Relaxed structures from a DFT study of S on O's site next to interstitial Li in ZnO (P63mc)

They can include metastable forms, forms that only their symmetry keeps from distorting, and reference structures, such as a clean host or a free molecule. Many lattices were held, and may come from another functional. Learned potentials proposed many of the starting structures, and made any amorphous part.

A supercell with the defect (1 Li, 69 O, 1 S and 70 Zn atoms, charge +1), relaxed in r2SCAN:
141
Lattice="0 11.2078 -5.2115 8.0885 -8.4059 -5.2115 -8.0885 -8.4059 -5.2115" pbc="T T T"
O 0.015 -3.74 -13.665
O -0.01 -9.331 -13.631
Zn -1.615 -4.66 -13.064
Zn 3.222 -1.857 -13.053
Zn -0.007 -7.457 -13.029
Zn 1.621 -4.68 -13.032
Zn -3.247 -1.899 -13.025
Zn 0.022 -1.89 -13.025
O 0.025 -13.099 -11.063
O 1.686 -10.309 -11.083
O 3.261 -7.489 -11.057
O 1.622 -4.672 -11.053
O -1.57 -4.523 -11.083
O -3.237 -1.861 -11.053
O 3.213 -1.866 -11.076
O 0.016 -1.817 -11.057
O -4.838 0.943 -11.055
O 4.849 0.937 -11.055
O 1.588 0.955 -11.108
O -1.582 -10.329 -11.027
S -3.205 -7.493 -11.034
O 0.057 -7.48 -11.027
O -1.616 0.92 -10.997
Zn 0.098 -9.401 -10.536
Zn 4.851 -0.959 -10.496
Zn 3.208 1.879 -10.496
Zn 6.495 1.879 -10.496
Zn 0.003 -14.959 -10.426
Zn -1.593 -12.213 -10.425
Zn 1.63 -12.167 -10.428
Zn 1.684 -6.532 -10.426
Zn -1.385 -6.29 -10.415
Zn -3.256 -3.725 -10.428
Zn 0.071 -3.655 -10.414
Zn 3.241 -3.726 -10.44
Zn -1.622 -0.961 -10.392
Zn -4.846 -0.924 -10.425
Zn 1.633 -0.89 -10.434
Zn 0.001 1.85 -10.374
Zn -6.464 1.852 -10.412
Zn -3.235 1.87 -10.402
Li -1.66 -8.386 -9.189
O 1.602 -12.12 -8.46
O -0.091 -9.296 -8.504
O 3.217 -9.339 -8.452
O 1.647 -6.528 -8.454
O 4.859 -6.527 -8.457
O -6.481 -3.725 -8.451
O 3.234 -3.746 -8.464
O 4.847 -0.98 -8.521
O -4.831 -0.939 -8.451
O 1.612 -0.925 -8.456
O 3.197 1.879 -8.526
O 6.51 1.895 -8.521
O 4.837 4.65 -8.452
O -1.616 -12.192 -8.447
O -3.155 -9.342 -8.422
O -1.58 -6.612 -8.418
O -4.932 -6.496 -8.375
O -3.223 -3.766 -8.45
O -0.004 -3.749 -8.444
O 6.469 -3.732 -8.44
O -1.613 -0.948 -8.428
O -6.462 1.855 -8.436
O -3.231 1.873 -8.435
O -0.003 1.866 -8.416
O -4.856 4.674 -8.435
O -1.616 4.67 -8.437
O 1.616 4.678 -8.417
Zn 4.856 0.933 -8.089
Zn 1.573 -10.25 -7.868
Zn -6.457 -1.856 -7.855
Zn 3.224 -1.876 -7.863
Zn -4.838 -10.272 -7.809
Zn 4.845 -10.273 -7.826
Zn 3.264 -7.468 -7.831
Zn -3.35 -7.41 -7.753
Zn -1.612 -4.691 -7.805
Zn 1.626 -4.659 -7.819
Zn 4.852 -4.664 -7.824
Zn -4.867 -4.618 -7.784
Zn -3.227 -1.89 -7.817
Zn 0.009 -1.872 -7.808
Zn 6.454 -1.868 -7.818
Zn -4.841 0.928 -7.818
Zn -1.623 0.925 -7.813
Zn 1.626 0.937 -7.807
Zn -3.234 3.743 -7.817
Zn -0.004 3.736 -7.804
Zn 3.224 3.713 -7.811
Zn -1.606 6.54 -7.826
Zn 1.615 6.548 -7.801
Zn -1.594 -10.404 -7.712
Zn 0.119 -7.44 -7.711
O 3.229 -7.456 -5.861
O 6.47 -7.456 -5.862
O 3.131 -1.988 -5.879
O -1.601 6.537 -5.853
O 0.019 9.338 -5.864
O -6.471 -7.491 -5.819
O -3.242 -7.472 -5.816
O 0.003 -7.493 -5.784
O -4.837 -4.68 -5.819
O -1.618 -4.694 -5.842
O 1.581 -4.719 -5.85
O 4.851 -4.679 -5.841
O -3.217 -1.893 -5.842
O -0.007 -1.883 -5.838
O -1.642 0.918 -5.841
O 1.547 0.933 -5.835
O -3.236 3.743 -5.842
O -0.015 3.744 -5.83
O 3.192 3.793 -5.837
O 1.609 6.578 -5.829
Zn 1.625 -6.557 -5.168
Zn 4.851 -6.551 -5.22
Zn -4.871 -6.543 -5.19
Zn -1.618 -6.546 -5.19
Zn 3.194 -3.839 -5.2
Zn -3.222 -3.749 -5.199
Zn -0.006 -3.747 -5.219
Zn 4.753 -1.267 -5.21
Zn -4.81 -0.943 -5.216
Zn -1.614 -0.943 -5.212
Zn 1.596 -0.933 -5.216
Zn -3.232 1.881 -5.219
Zn -0.06 1.879 -5.213
Zn -1.629 4.681 -5.207
Zn 1.575 4.72 -5.215
Zn -0.015 7.491 -5.196
Zn 3.031 1.982 -5.12
O -3.234 -3.737 -3.225
O 0.008 -3.737 -3.247
O 3.245 -3.731 -3.231
O -1.616 -0.94 -3.232
O 1.645 -0.935 -3.241
O -0.014 1.87 -3.238
Zn 0.012 -1.876 -2.628
Zn -1.626 0.932 -2.624
Zn 1.56 0.914 -2.571
Zn -0.002 3.737 -2.616
